Relaxed structures from a DFT study of Al substituting for Si at the (011) twin boundary in MnP-type NiSi

They can include metastable forms and reference structures, such as a clean host or a free molecule. Learned potentials proposed many of the starting structures, and made any amorphous part.

A periodic cell (AlNi80Si79), relaxed in r2SCAN with the first 24 atoms held:
160
Lattice="5.111 6.4961 0 -5.111 6.4961 0 0 0 28.746" pbc="T T T"
Ni 1.278 2.086 0
Ni -1.278 2.733 0
Ni -1.278 5.334 0
Ni 3.833 5.334 0
Ni -3.833 5.981 0
Ni 1.278 5.981 0
Ni 1.278 8.582 0
Ni -1.278 9.229 0
Si -0.401 0.762 0.951
Si 0.401 4.01 0.951
Si -0.401 7.258 0.951
Si 0.401 10.507 0.951
Si -2.846 5.54 1.96
Si 2.265 5.54 1.96
Si -2.265 8.788 1.96
Si 2.846 8.788 1.96
Si -0.291 2.292 26.787
Si 0.291 5.54 26.787
Si -0.291 8.788 26.787
Si 0.291 12.036 26.787
Si -2.956 4.011 27.796
Si 2.155 4.01 27.796
Si -2.155 7.258 27.796
Si 2.956 7.258 27.796
Ni -1.218 4.211 2.685
Ni -3.893 7.459 2.685
Ni 1.218 7.459 2.687
Ni -1.219 10.707 2.686
Ni 1.315 3.662 3.07
Ni -1.316 6.91 3.07
Ni 3.794 6.91 3.07
Ni 1.315 10.158 3.069
Si -0.346 2.342 3.842
Si 0.345 5.59 3.843
Si -0.349 8.839 3.841
Si 0.344 12.087 3.841
Si -2.187 3.984 4.787
Si 2.922 3.987 4.79
Si -2.925 7.233 4.788
Si 2.188 7.234 4.79
Ni 1.24 2.686 5.587
Ni -1.244 5.932 5.585
Ni 3.868 5.932 5.59
Ni 1.239 9.184 5.583
Ni -1.317 2.101 5.925
Ni -3.797 5.346 5.921
Ni 1.315 5.349 5.928
Ni -1.322 8.599 5.924
Si 0.363 0.8 6.697
Si -0.358 4.045 6.703
Si 0.355 7.297 6.692
Si -0.364 10.54 6.702
Si -2.196 5.667 7.662
Si 2.917 5.667 7.671
Si -2.925 8.926 7.671
Si 2.187 8.909 7.662
Ni -1.247 7.62 8.443
Ni 3.873 7.617 8.439
Ni 1.241 10.857 8.439
Ni 1.237 4.369 8.467
Ni -1.32 3.769 8.772
Ni -3.791 7.034 8.773
Ni 1.306 7.029 8.759
Ni -1.314 10.273 8.784
Si -0.4 5.729 9.55
Si -0.352 12.228 9.547
Si 0.362 2.474 9.593
Si 0.37 8.97 9.581
Si -2.903 4.111 10.528
Si 2.893 7.348 10.524
Si -2.214 7.371 10.535
Si 2.205 4.097 10.552
Ni 1.197 6.031 11.202
Ni -1.249 2.784 11.31
Ni -3.868 6.043 11.299
Ni -1.23 9.286 11.306
Ni 3.807 5.469 11.599
Ni 1.325 2.232 11.702
Ni -1.346 5.494 11.671
Ni 1.341 8.737 11.685
Si -0.316 0.885 12.42
Si 0.28 4.163 12.412
Si -0.265 7.398 12.428
Si 0.284 10.663 12.43
Si -2.944 5.723 13.416
Al 2.159 5.768 13.372
Si 2.947 8.942 13.442
Si -2.148 8.993 13.432
Ni 1.256 3.726 14.393
Ni -1.279 4.394 14.371
Ni -1.275 7.007 14.384
Ni 3.878 7.024 14.427
Ni -3.819 7.645 14.363
Ni 1.293 10.262 14.383
Ni -1.245 10.885 14.428
Ni 1.266 7.696 14.471
Si -0.403 2.479 15.343
Si 0.401 5.723 15.331
Si -0.404 8.98 15.347
Si 0.429 12.226 15.331
Si -2.835 4.202 16.342
Si 2.276 4.223 16.312
Si -2.269 7.456 16.336
Si 2.831 7.455 16.34
Ni 3.901 5.545 17.048
Ni 1.225 2.304 17.054
Ni -1.214 5.538 17.067
Ni 1.216 8.785 17.078
Ni -1.315 2.835 17.463
Ni -3.785 6.085 17.457
Ni 1.314 6.08 17.462
Ni -1.319 9.338 17.453
Si -0.335 0.91 18.218
Si 0.346 4.155 18.223
Si -0.348 7.406 18.225
Si 0.345 10.655 18.222
Si -2.183 5.757 19.172
Si 2.931 5.757 19.16
Si -2.924 9.005 19.165
Si 2.186 9.005 19.175
Ni -1.239 3.807 19.972
Ni -3.867 7.055 19.971
Ni 1.244 7.054 19.97
Ni -1.24 10.304 19.967
Ni 1.32 4.395 20.301
Ni -1.317 7.642 20.305
Ni 3.798 7.641 20.299
Ni 1.318 10.891 20.304
Si 0.367 2.446 21.077
Si -0.362 5.694 21.081
Si 0.364 8.942 21.08
Si -0.364 12.19 21.079
Si -2.192 4.062 22.049
Si 2.92 4.061 22.046
Si -2.916 7.31 22.049
Si 2.196 7.31 22.047
Ni -1.236 2.115 22.82
Ni -3.872 5.363 22.821
Ni 1.241 5.363 22.821
Ni -1.237 8.61 22.823
Ni 1.316 2.7 23.159
Ni -1.313 5.947 23.161
Ni 3.798 5.947 23.159
Ni 1.315 9.195 23.16
Si 0.37 0.75 23.958
Si -0.367 3.998 23.959
Si 0.37 7.246 23.959
Si -0.368 10.494 23.958
Si -2.902 5.594 24.905
Si 2.21 5.595 24.905
Si -2.209 8.843 24.905
Si 2.902 8.842 24.904
Ni 1.24 3.665 25.677
Ni -1.239 6.913 25.677
Ni 3.872 6.913 25.677
Ni 1.24 10.161 25.677
Ni -1.337 4.213 26.061
Ni -3.773 7.461 26.062
Ni 1.338 7.461 26.062
Ni -1.337 10.709 26.061

A periodic cell (AlNi80Si79), relaxed in r2SCAN with the first 24 atoms held:
160
Lattice="5.111 6.4961 0 -5.111 6.4961 0 0 0 28.746" pbc="T T T"
Ni 1.278 2.086 0
Ni -1.278 2.733 0
Ni -1.278 5.334 0
Ni 3.833 5.334 0
Ni -3.833 5.981 0
Ni 1.278 5.981 0
Ni 1.278 8.582 0
Ni -1.278 9.229 0
Si -0.401 0.762 0.951
Si 0.401 4.01 0.951
Si -0.401 7.258 0.951
Si 0.401 10.507 0.951
Si -2.846 5.54 1.96
Si 2.265 5.54 1.96
Si -2.265 8.788 1.96
Si 2.846 8.788 1.96
Si -0.291 2.292 26.787
Si 0.291 5.54 26.787
Si -0.291 8.788 26.787
Si 0.291 12.036 26.787
Si -2.956 4.011 27.796
Si 2.155 4.01 27.796
Si -2.155 7.258 27.796
Si 2.956 7.258 27.796
Ni -1.219 4.211 2.687
Ni -3.893 7.459 2.687
Ni 1.218 7.459 2.686
Ni -1.219 10.707 2.686
Ni 1.315 3.662 3.071
Ni -1.317 6.91 3.071
Ni 3.795 6.91 3.07
Ni 1.316 10.158 3.069
Si -0.347 2.342 3.844
Si 0.344 5.591 3.842
Si -0.346 8.838 3.84
Si 0.345 12.086 3.843
Si -2.189 3.985 4.79
Si 2.924 3.984 4.789
Si -2.927 7.231 4.791
Si 2.188 7.231 4.789
Ni 1.24 2.684 5.589
Ni -1.245 5.932 5.59
Ni 3.869 5.932 5.59
Ni 1.239 9.18 5.586
Ni -1.319 2.099 5.926
Ni -3.797 5.346 5.926
Ni 1.316 5.345 5.921
Ni -1.318 8.593 5.92
Si 0.36 0.797 6.702
Si -0.363 4.045 6.699
Si 0.362 7.292 6.694
Si -0.364 10.538 6.702
Si -2.197 5.664 7.672
Si 2.919 5.666 7.669
Si -2.918 8.913 7.667
Si 2.185 8.914 7.667
Ni 1.239 4.365 8.437
Ni -1.237 7.607 8.432
Ni 3.868 7.615 8.444
Ni 1.232 10.862 8.447
Ni -1.32 3.778 8.772
Ni -3.803 7.031 8.781
Ni 1.308 7.021 8.771
Ni -1.318 10.274 8.781
Si 0.365 2.492 9.579
Si -0.359 5.712 9.598
Si 0.364 8.97 9.579
Si -0.375 12.222 9.583
Si -2.91 4.125 10.528
Si 2.204 4.116 10.537
Si -2.198 7.361 10.507
Si 2.885 7.356 10.517
Ni -1.276 2.776 11.251
Ni -3.885 6.047 11.294
Ni 1.248 6.06 11.3
Ni -1.233 9.298 11.296
Ni 1.372 2.19 11.626
Ni -1.381 5.533 11.661
Ni 3.772 5.507 11.69
Ni 1.324 8.752 11.685
Si -0.299 0.951 12.39
Si -0.287 7.407 12.41
Si 0.284 10.672 12.416
Al 0.257 4.127 12.472
Si -2.953 5.716 13.417
Si 2.153 5.708 13.437
Si -2.173 8.986 13.405
Si 2.966 9.011 13.4
Ni -3.838 7.653 14.337
Ni -1.282 7.001 14.37
Ni 3.831 7.012 14.359
Ni 1.286 7.657 14.369
Ni 1.271 10.255 14.38
Ni -1.267 10.899 14.378
Ni 1.316 3.731 14.485
Ni -1.312 4.407 14.467
Si -0.405 2.468 15.317
Si 0.407 5.728 15.319
Si -0.402 8.968 15.318
Si 0.4 12.238 15.315
Si -2.865 4.212 16.349
Si -2.271 7.463 16.323
Si 2.844 7.458 16.323
Si 2.287 4.234 16.388
Ni 1.221 2.312 17.043
Ni -1.222 5.542 17.053
Ni 3.91 5.553 17.077
Ni 1.218 8.785 17.065
Ni -1.317 2.842 17.441
Ni -3.795 6.094 17.441
Ni 1.321 6.098 17.453
Ni -1.305 9.331 17.451
Si -0.335 0.927 18.218
Si 0.34 4.169 18.222
Si -0.347 7.402 18.218
Si 0.352 10.657 18.222
Si -2.189 5.759 19.16
Si 2.928 5.765 19.172
Si -2.926 9.011 19.157
Si 2.189 9.007 19.166
Ni -1.241 3.812 19.966
Ni -3.868 7.06 19.965
Ni 1.242 7.059 19.967
Ni -1.24 10.308 19.967
Ni 1.317 4.396 20.305
Ni -1.318 7.646 20.295
Ni 3.797 7.648 20.299
Ni 1.319 10.891 20.304
Si 0.366 2.448 21.076
Si -0.365 5.699 21.077
Si 0.364 8.943 21.078
Si -0.361 12.195 21.078
Si -2.191 4.063 22.047
Si 2.921 4.065 22.046
Si -2.916 7.311 22.044
Si 2.195 7.312 22.045
Ni -1.237 2.116 22.82
Ni -3.871 5.364 22.821
Ni 1.239 5.365 22.821
Ni -1.238 8.612 22.819
Ni 1.315 2.702 23.156
Ni -1.314 5.949 23.158
Ni 3.798 5.949 23.159
Ni 1.315 9.197 23.159
Si 0.37 0.752 23.957
Si -0.368 3.999 23.957
Si 0.369 7.248 23.957
Si -0.368 10.495 23.958
Si -2.901 5.595 24.904
Si 2.21 5.595 24.904
Si -2.209 8.843 24.902
Si 2.902 8.843 24.903
Ni 1.24 3.666 25.676
Ni -1.239 6.914 25.677
Ni 3.872 6.914 25.677
Ni 1.24 10.162 25.677
Ni -1.337 4.213 26.061
Ni -3.773 7.461 26.061
Ni 1.338 7.461 26.061
Ni -1.337 10.709 26.061

A slab (AlNi80Si79), relaxed in r2SCAN with the first 24 atoms held:
160
Lattice="5.111 6.4961 0 -5.111 6.4961 0 0 0 40.47" pbc="T T F"
Si -0.293 2.347 19.711
Si 0.298 5.595 19.711
Si -0.293 8.843 19.711
Si 0.298 12.091 19.711
Si -2.95 4.055 20.719
Si 2.161 4.055 20.719
Si -2.156 7.303 20.719
Si 2.955 7.303 20.719
Ni 1.278 2.13 21.662
Ni -1.276 2.772 21.68
Ni -1.273 5.379 21.662
Ni 3.838 5.378 21.662
Ni -3.829 6.02 21.68
Ni 1.282 6.02 21.68
Ni 1.278 8.627 21.662
Ni -1.276 9.268 21.68
Si -0.399 0.802 22.62
Si 0.404 4.05 22.62
Si -0.399 7.298 22.62
Si 0.404 10.546 22.62
Si -2.842 5.568 23.636
Si 2.269 5.568 23.636
Si -2.263 8.816 23.636
Si 2.848 8.816 23.636
Si -2.956 5.701 6.5
Si 2.155 5.701 6.5
Si -2.15 8.95 6.501
Si 2.961 8.95 6.501
Ni 1.283 3.755 7.284
Ni -1.278 7.003 7.283
Ni 3.833 7.003 7.283
Ni 1.283 10.251 7.284
Ni -1.343 4.392 7.511
Ni -3.763 7.639 7.511
Ni 1.348 7.639 7.511
Ni -1.343 10.888 7.511
Si -0.347 2.454 8.209
Si 0.352 5.702 8.209
Si -0.347 8.95 8.209
Si 0.352 12.198 8.209
Si -2.885 4.216 9.259
Si 2.226 4.216 9.259
Si -2.221 7.464 9.259
Si 2.89 7.464 9.259
Ni 1.233 2.282 10.025
Ni -1.228 5.53 10.026
Ni 3.883 5.53 10.026
Ni 1.233 8.778 10.025
Ni -1.305 2.857 10.343
Ni -3.801 6.105 10.343
Ni 1.31 6.105 10.343
Ni -1.305 9.353 10.343
Si -0.355 0.92 11.128
Si 0.36 4.168 11.128
Si -0.355 7.416 11.128
Si 0.36 10.665 11.128
Si -2.197 5.81 12.092
Si 2.914 5.81 12.092
Si -2.909 9.058 12.092
Si 2.202 9.058 12.092
Ni -1.236 3.866 12.881
Ni -3.87 7.115 12.881
Ni 1.241 7.115 12.88
Ni -1.236 10.363 12.881
Ni 1.319 4.451 13.207
Ni -1.314 7.699 13.208
Ni 3.797 7.699 13.208
Ni 1.319 10.947 13.207
Si 0.365 2.507 13.997
Si -0.36 5.754 13.997
Si 0.365 9.003 13.997
Si -0.36 12.251 13.997
Si -2.194 4.116 14.961
Si 2.917 4.116 14.961
Si -2.912 7.363 14.961
Si 2.199 7.363 14.961
Ni -1.236 2.17 15.737
Ni -3.87 5.418 15.737
Ni 1.241 5.418 15.737
Ni -1.236 8.666 15.737
Ni 1.317 2.75 16.084
Ni -1.312 5.999 16.084
Ni 3.799 5.998 16.084
Ni 1.317 9.246 16.084
Si 0.368 0.804 16.875
Si -0.364 4.051 16.875
Si 0.368 7.3 16.875
Si -0.363 10.548 16.875
Si -2.904 5.648 17.825
Si 2.207 5.648 17.825
Si -2.203 8.897 17.825
Si 2.908 8.896 17.824
Ni 1.243 3.716 18.601
Ni -1.238 6.965 18.6
Ni 3.874 6.965 18.6
Ni 1.242 10.213 18.6
Ni -1.334 4.27 18.977
Ni -3.772 7.519 18.977
Ni 1.339 7.518 18.977
Ni -1.334 10.767 18.976
Ni -1.214 4.239 24.352
Ni -3.888 7.487 24.356
Ni 1.22 7.487 24.357
Ni -1.216 10.732 24.354
Ni 1.317 3.691 24.74
Ni -1.311 6.94 24.743
Ni 3.797 6.939 24.74
Ni 1.318 10.188 24.746
Si -0.341 2.369 25.508
Si 0.345 5.618 25.52
Si -0.341 8.866 25.524
Si 0.347 12.117 25.511
Si -2.177 4.018 26.464
Si 2.918 4.013 26.463
Si -2.917 7.265 26.469
Si 2.188 7.264 26.465
Ni 3.872 5.964 27.249
Ni 1.234 2.704 27.258
Ni -1.234 5.965 27.272
Ni 1.25 9.213 27.269
Ni -1.31 2.125 27.585
Ni -3.783 5.38 27.586
Ni 1.323 5.38 27.6
Ni -1.315 8.636 27.61
Si 0.334 0.803 28.409
Si -0.35 4.07 28.382
Si 0.363 7.322 28.385
Si -0.352 10.59 28.358
Si -2.193 5.68 29.349
Si -2.945 8.905 29.329
Si 2.22 8.907 29.338
Si 2.936 5.679 29.352
Ni 1.25 4.375 30.126
Ni -1.244 7.608 30.125
Ni 1.274 10.834 30.065
Ni 3.861 7.623 30.156
Ni -3.764 7.05 30.445
Ni -1.358 10.213 30.35
Ni -1.314 3.8 30.452
Ni 1.331 7.045 30.452
Si 0.343 2.477 31.211
Si -0.331 5.735 31.216
Si 0.337 9.003 31.183
Al -0.318 12.13 31.326
Si -2.93 4.047 32.239
Si 2.256 4.031 32.238
Si -2.218 7.236 32.266
Si 2.901 7.239 32.289
Ni -1.221 2.709 32.945
Ni -1.205 9.192 32.934
Ni 1.207 5.942 32.968
Ni -3.866 5.949 33.146
Ni 1.296 2.071 33.192
Ni -1.274 5.303 33.198
Ni 1.274 8.561 33.176
Ni 3.785 5.319 33.399
Si -0.406 0.804 33.944
Si 0.42 4.011 33.944
Si -0.406 7.257 33.953
Si 0.395 10.482 33.974

A slab (AlNi80Si79), relaxed in r2SCAN with the first 24 atoms held:
160
Lattice="5.111 6.4961 0 -5.111 6.4961 0 0 0 40.47" pbc="T T F"
Si -0.293 2.347 19.711
Si 0.298 5.595 19.711
Si -0.293 8.843 19.711
Si 0.298 12.091 19.711
Si -2.95 4.055 20.719
Si 2.161 4.055 20.719
Si -2.156 7.303 20.719
Si 2.955 7.303 20.719
Ni 1.278 2.13 21.662
Ni -1.276 2.772 21.68
Ni -1.273 5.379 21.662
Ni 3.838 5.378 21.662
Ni -3.829 6.02 21.68
Ni 1.282 6.02 21.68
Ni 1.278 8.627 21.662
Ni -1.276 9.268 21.68
Si -0.399 0.802 22.62
Si 0.404 4.05 22.62
Si -0.399 7.298 22.62
Si 0.404 10.546 22.62
Si -2.842 5.568 23.636
Si 2.269 5.568 23.636
Si -2.263 8.816 23.636
Si 2.848 8.816 23.636
Al 2.169 5.72 6.432
Si -2.964 5.707 6.511
Si 2.936 8.908 6.529
Si -2.168 8.975 6.526
Ni 1.258 3.724 7.31
Ni -1.282 7.014 7.265
Ni 3.875 7.027 7.31
Ni 1.284 10.252 7.286
Ni -1.351 4.382 7.482
Ni -3.762 7.63 7.525
Ni -1.326 10.867 7.518
Ni 1.325 7.656 7.57
Si -0.354 2.457 8.232
Si 0.331 5.689 8.193
Si -0.359 8.953 8.224
Si 0.358 12.187 8.215
Si -2.875 4.207 9.259
Si 2.227 4.213 9.251
Si -2.216 7.454 9.262
Si 2.897 7.478 9.264
Ni 1.239 2.282 10.033
Ni -1.228 5.521 10.035
Ni 3.881 5.533 10.008
Ni 1.231 8.781 10.038
Ni 1.309 6.112 10.309
Ni -1.303 2.857 10.367
Ni -3.796 6.099 10.35
Ni -1.307 9.349 10.357
Si -0.352 0.913 11.13
Si 0.372 4.176 11.132
Si -0.352 7.411 11.132
Si 0.353 10.667 11.13
Si -2.197 5.807 12.097
Si 2.906 5.799 12.077
Si -2.91 9.055 12.098
Si 2.198 9.058 12.1
Ni -1.233 3.865 12.882
Ni -3.871 7.11 12.885
Ni 1.245 7.11 12.881
Ni -1.237 10.359 12.888
Ni 1.322 4.444 13.219
Ni -1.312 7.695 13.211
Ni 3.796 7.693 13.207
Ni 1.316 10.948 13.21
Si 0.364 2.501 13.999
Si -0.357 5.751 13.998
Si 0.365 9.001 13.999
Si -0.365 12.246 13.996
Si -2.194 4.115 14.961
Si 2.919 4.114 14.968
Si -2.912 7.361 14.964
Si 2.197 7.362 14.962
Ni -1.237 2.168 15.736
Ni -3.871 5.417 15.737
Ni 1.241 5.416 15.741
Ni -1.236 8.664 15.74
Ni 1.316 2.749 16.087
Ni -1.312 5.997 16.084
Ni 3.798 5.999 16.084
Ni 1.317 9.245 16.085
Si 0.368 0.802 16.876
Si -0.365 4.05 16.876
Si 0.369 7.298 16.878
Si -0.364 10.547 16.876
Si -2.903 5.648 17.825
Si 2.208 5.648 17.826
Si -2.202 8.897 17.826
Si 2.908 8.896 17.825
Ni 1.242 3.716 18.601
Ni -1.237 6.964 18.601
Ni 3.873 6.965 18.601
Ni 1.243 10.213 18.601
Ni -1.334 4.27 18.977
Ni -3.773 7.518 18.977
Ni 1.339 7.519 18.979
Ni -1.333 10.767 18.978
Ni -1.215 4.238 24.355
Ni -3.89 7.486 24.355
Ni 1.221 7.486 24.355
Ni -1.215 10.734 24.355
Ni 1.318 3.692 24.743
Ni -1.312 6.94 24.743
Ni 3.799 6.94 24.743
Ni 1.318 10.188 24.743
Si -0.34 2.37 25.515
Si 0.346 5.619 25.515
Si -0.34 8.867 25.515
Si 0.346 12.115 25.516
Si -2.186 4.018 26.464
Si 2.925 4.018 26.464
Si -2.919 7.266 26.464
Si 2.192 7.266 26.464
Ni 1.244 2.715 27.267
Ni -1.238 5.963 27.267
Ni 3.873 5.963 27.267
Ni 1.244 9.211 27.267
Ni -1.315 2.132 27.596
Ni -3.79 5.38 27.596
Ni 1.321 5.38 27.596
Ni -1.315 8.628 27.596
Si 0.357 0.827 28.376
Si -0.351 4.075 28.376
Si 0.357 7.323 28.376
Si -0.351 10.571 28.376
Si -2.192 5.676 29.345
Si 2.919 5.676 29.345
Si -2.913 8.923 29.345
Si 2.198 8.923 29.345
Ni 1.252 4.366 30.131
Ni -1.246 7.614 30.131
Ni 3.865 7.614 30.131
Ni 1.252 10.862 30.131
Ni -1.32 3.785 30.439
Ni -3.785 7.033 30.439
Ni 1.326 7.033 30.439
Ni -1.32 10.281 30.439
Si 0.34 2.473 31.21
Si -0.333 5.721 31.21
Si 0.34 8.97 31.21
Si -0.334 12.217 31.21
Si -2.898 3.955 32.262
Si 2.213 3.955 32.262
Si -2.207 7.203 32.262
Si 2.904 7.203 32.262
Ni -1.206 2.643 32.952
Ni -3.9 5.891 32.953
Ni 1.212 5.891 32.953
Ni -1.206 9.139 32.952
Ni 1.279 2.009 33.189
Ni -1.272 5.256 33.189
Ni 3.839 5.257 33.189
Ni 1.279 8.505 33.189
Si -0.4 0.707 33.965
Si 0.406 3.955 33.965
Si -0.4 7.203 33.965
Si 0.406 10.451 33.965

A slab (AlNi80Si79), relaxed in r2SCAN with the first 24 atoms held:
160
Lattice="5.111 6.4961 0 -5.111 6.4961 0 0 0 40.47" pbc="T T F"
Si -0.293 2.347 19.711
Si 0.298 5.595 19.711
Si -0.293 8.843 19.711
Si 0.298 12.091 19.711
Si -2.95 4.055 20.719
Si 2.161 4.055 20.719
Si -2.156 7.303 20.719
Si 2.955 7.303 20.719
Ni 1.278 2.13 21.662
Ni -1.276 2.772 21.68
Ni -1.273 5.379 21.662
Ni 3.838 5.378 21.662
Ni -3.829 6.02 21.68
Ni 1.282 6.02 21.68
Ni 1.278 8.627 21.662
Ni -1.276 9.268 21.68
Si -0.399 0.802 22.62
Si 0.404 4.05 22.62
Si -0.399 7.298 22.62
Si 0.404 10.546 22.62
Si -2.842 5.568 23.636
Si 2.269 5.568 23.636
Si -2.263 8.816 23.636
Si 2.848 8.816 23.636
Si -2.991 5.787 6.479
Si 2.181 5.77 6.496
Si -2.151 8.991 6.49
Si 2.968 8.988 6.542
Ni 1.311 3.834 7.171
Ni -1.26 7.061 7.243
Ni 1.27 10.303 7.246
Ni 3.828 7.045 7.276
Ni -1.378 4.481 7.359
Ni -3.739 7.667 7.492
Ni 1.345 7.673 7.516
Ni -1.329 10.924 7.487
Si 0.333 5.703 8.154
Si -0.342 8.991 8.203
Si 0.349 12.249 8.201
Al -0.325 2.578 8.317
Si -2.828 4.18 9.211
Si 2.202 4.166 9.212
Si -2.206 7.458 9.236
Si 2.892 7.476 9.268
Ni -1.219 5.515 10.015
Ni 3.863 5.511 10.004
Ni 1.225 8.78 10.029
Ni 1.28 2.245 10.105
Ni -3.781 6.09 10.323
Ni 1.302 6.087 10.305
Ni -1.299 9.347 10.338
Ni -1.347 2.839 10.481
Si -0.352 0.887 11.101
Si 0.363 4.15 11.128
Si -0.349 7.406 11.123
Si 0.361 10.67 11.108
Si -2.189 5.799 12.084
Si 2.902 5.8 12.07
Si -2.886 9.064 12.126
Si 2.162 9.059 12.125
Ni -1.241 3.863 12.905
Ni -3.864 7.113 12.867
Ni 1.237 7.101 12.89
Ni -1.225 10.369 12.885
Ni 1.324 4.452 13.215
Ni -1.307 7.69 13.214
Ni 3.797 7.701 13.181
Ni 1.312 10.955 13.204
Si 0.367 2.503 13.994
Si -0.363 5.743 14.002
Si 0.363 9.003 14.004
Si -0.363 12.263 13.99
Si -2.203 4.121 14.968
Si 2.92 4.118 14.962
Si -2.913 7.363 14.956
Si 2.204 7.365 14.958
Ni -1.236 2.174 15.731
Ni -3.875 5.423 15.737
Ni 1.242 5.421 15.737
Ni -1.237 8.667 15.741
Ni 1.318 2.75 16.084
Ni -1.314 6.003 16.088
Ni 3.8 6.002 16.083
Ni 1.316 9.247 16.09
Si 0.367 0.807 16.875
Si -0.361 4.054 16.874
Si 0.37 7.3 16.878
Si -0.364 10.55 16.877
Si -2.906 5.649 17.825
Si 2.208 5.649 17.824
Si -2.203 8.897 17.826
Si 2.91 8.897 17.823
Ni 1.242 3.717 18.601
Ni -1.238 6.965 18.601
Ni 3.874 6.965 18.601
Ni 1.243 10.213 18.602
Ni -1.333 4.271 18.975
Ni -3.773 7.519 18.977
Ni 1.34 7.519 18.978
Ni -1.334 10.767 18.978
Ni -1.215 4.238 24.355
Ni -3.89 7.486 24.355
Ni 1.221 7.486 24.355
Ni -1.215 10.735 24.355
Ni 1.318 3.692 24.743
Ni -1.312 6.94 24.743
Ni 3.799 6.94 24.743
Ni 1.318 10.188 24.743
Si -0.339 2.371 25.516
Si 0.346 5.619 25.516
Si -0.339 8.867 25.516
Si 0.346 12.115 25.516
Si -2.185 4.019 26.465
Si 2.926 4.019 26.464
Si -2.919 7.267 26.464
Si 2.192 7.267 26.464
Ni 1.244 2.716 27.267
Ni -1.238 5.964 27.267
Ni 3.873 5.964 27.267
Ni 1.244 9.212 27.267
Ni -1.315 2.133 27.597
Ni -3.789 5.381 27.596
Ni 1.322 5.381 27.596
Ni -1.315 8.629 27.596
Si 0.357 0.828 28.377
Si -0.351 4.076 28.377
Si 0.357 7.324 28.377
Si -0.351 10.572 28.377
Si -2.192 5.677 29.346
Si 2.919 5.677 29.346
Si -2.913 8.925 29.346
Si 2.198 8.925 29.346
Ni 1.252 4.368 30.132
Ni -1.245 7.616 30.132
Ni 3.866 7.616 30.132
Ni 1.252 10.864 30.131
Ni -1.32 3.787 30.44
Ni -3.784 7.035 30.44
Ni 1.327 7.036 30.44
Ni -1.32 10.283 30.44
Si 0.34 2.476 31.212
Si -0.333 5.724 31.212
Si 0.34 8.972 31.212
Si -0.333 12.22 31.212
Si -2.898 3.959 32.263
Si 2.213 3.959 32.264
Si -2.207 7.207 32.263
Si 2.905 7.207 32.263
Ni -1.206 2.647 32.956
Ni -3.899 5.895 32.956
Ni 1.212 5.895 32.956
Ni -1.205 9.143 32.956
Ni 1.28 2.012 33.192
Ni -1.272 5.26 33.191
Ni 3.839 5.26 33.192
Ni 1.279 8.509 33.192
Si -0.4 0.711 33.967
Si 0.407 3.959 33.967
Si -0.4 7.207 33.967
Si 0.407 10.455 33.967
